Relaxed surfaces of InFSb2Ra2 (P42/mcm)

Miller indices refer to the conventional cell with roughly a = 7.6 Å, c = 7.3 Å. A slab's termination, or an adsorbate's site, needn't be the most stable one. Unless it was free, the lattice is the bulk crystal's, which may come from another functional.

A (100) slab (4 F, 4 In, 8 Ra and 8 Sb atoms), relaxed in r2SCAN:
24
Lattice="7.2771 0 0 0 7.6155 0 0 0 31.1511" pbc="T T F"
F 5.458 3.808 8.257
Ra 3.815 2.39 9.531
Ra 7.101 5.226 9.531
Sb 0.065 1.541 10.163
Sb 3.574 6.075 10.163
In 1.819 0 11.776
In 5.458 0 11.764
Sb 3.658 1.581 13.333
Sb 7.258 6.035 13.333
Ra 0.004 2.331 14.103
Ra 3.635 5.285 14.103
F 1.819 3.808 15.561
F 5.458 3.808 15.59
Ra 3.642 2.331 17.048
Ra 7.274 5.285 17.048
Sb 0.019 1.581 17.818
Sb 3.619 6.035 17.818
In 1.819 0 19.387
In 5.458 0 19.375
Sb 3.703 1.541 20.988
Sb 7.212 6.075 20.988
Ra 0.176 2.39 21.62
Ra 3.462 5.226 21.62
F 1.819 3.808 22.894

A (100) slab (4 F, 4 In, 8 Ra and 8 Sb atoms), relaxed in r2SCAN with the first 8 atoms held:
24
Lattice="7.2771 0 0 0 7.6155 0 0 0 29.6775" pbc="T T F"
Sb 3.639 1.566 13.333
Sb 0 6.05 13.333
Ra 0 2.334 14.102
Ra 3.639 5.281 14.102
F 1.819 3.808 15.576
F 5.458 3.808 15.576
Ra 3.639 2.334 17.049
Ra 0 5.281 17.049
F 1.819 3.808 8.057
F 5.458 3.808 8.057
Ra 3.639 2.483 9.126
Ra 0 5.133 9.126
Sb 0 1.564 10.246
Sb 3.639 6.051 10.246
In 1.819 0 11.725
In 5.458 0 11.725
Sb 0 1.578 17.942
Sb 3.639 6.037 17.942
In 1.819 0 19.507
In 5.458 0 19.507
Sb 3.639 1.618 21.208
Sb 0 5.998 21.208
Ra 0 2.326 21.492
Ra 3.639 5.29 21.492

A (211) slab (8 F, 8 In, 16 Ra and 16 Sb atoms), relaxed in r2SCAN:
48
Lattice="10.5334 0 0 0.4785 12.9892 0 0 0 26.7163" pbc="T T F"
Sb 9.264 3.645 8.076
In 9.643 0.933 8.203
Sb 4.445 4.249 8.223
F 9.838 7.537 8.209
F 7.033 9.198 8.381
Ra 9.575 10.151 8.489
Ra 4.881 10.778 8.596
Ra 1.3 5.925 8.919
Sb 1.784 12.434 8.855
In 6.76 2.955 9.223
Ra 7.394 6.657 9.207
Sb 7.13 0.07 9.382
In 4.348 5.255 10.839
Ra 3.735 1.571 11.009
Sb 4.17 8.156 11.001
F 4.561 11.801 11.056
Sb 9.689 8.516 11.643
Ra 9.61 2.028 11.678
Sb 6.649 4.068 12.055
Sb 1.876 4.62 12.318
In 1.733 7.479 12.4
Ra 6.747 10.828 12.399
Ra 2.147 11.229 12.392
F 1.487 0.966 12.502
F 9.525 3.093 14.215
Ra 9.343 5.819 14.324
Ra 4.744 6.22 14.317
In 9.758 9.57 14.316
Sb 9.614 12.429 14.398
Sb 4.842 12.981 14.661
Ra 1.402 2.031 15.038
Sb 1.801 8.532 15.074
Ra 7.277 2.488 15.707
F 6.93 5.247 15.661
Sb 7.321 8.892 15.715
In 7.143 11.793 15.878
Sb 3.882 3.99 17.334
In 4.252 1.104 17.494
Ra 4.097 10.392 17.509
Ra 10.19 11.123 17.798
Sb 9.706 4.615 17.861
Ra 6.609 6.271 18.121
Ra 1.916 6.897 18.227
F 4.457 7.85 18.335
In 1.369 3.126 18.513
F 1.652 9.512 18.508
Sb 7.046 12.799 18.494
Sb 1.748 0.414 18.64

A (101) slab (4 F, 4 In, 8 Ra and 8 Sb atoms), relaxed in r2SCAN:
24
Lattice="7.6155 0 0 0 10.5334 0 0 0 24.4064" pbc="T T F"
Sb 6.223 1.412 7.985
Sb 6.544 6.543 8.091
In 7.271 3.865 8.256
Ra 2.767 6.738 8.349
F 3.59 9.16 8.522
Ra 2.279 0.903 8.663
Sb 1.664 4.012 10.488
Ra 5.441 9.42 10.537
In 0.017 6.385 10.749
F 3.809 1.083 10.895
Ra 5.368 3.269 11.28
Sb 1.654 8.704 11.334
Ra 2.248 1.28 13.127
Sb 5.962 6.378 13.072
F 3.807 3.466 13.512
In 7.599 8.697 13.657
Sb 5.951 0.537 13.918
Ra 2.174 5.662 13.869
Ra 5.336 3.646 15.743
F 4.026 5.922 15.885
Ra 4.848 8.344 16.057
In 0.345 0.684 16.151
Sb 1.072 8.54 16.315
Sb 1.392 3.137 16.421
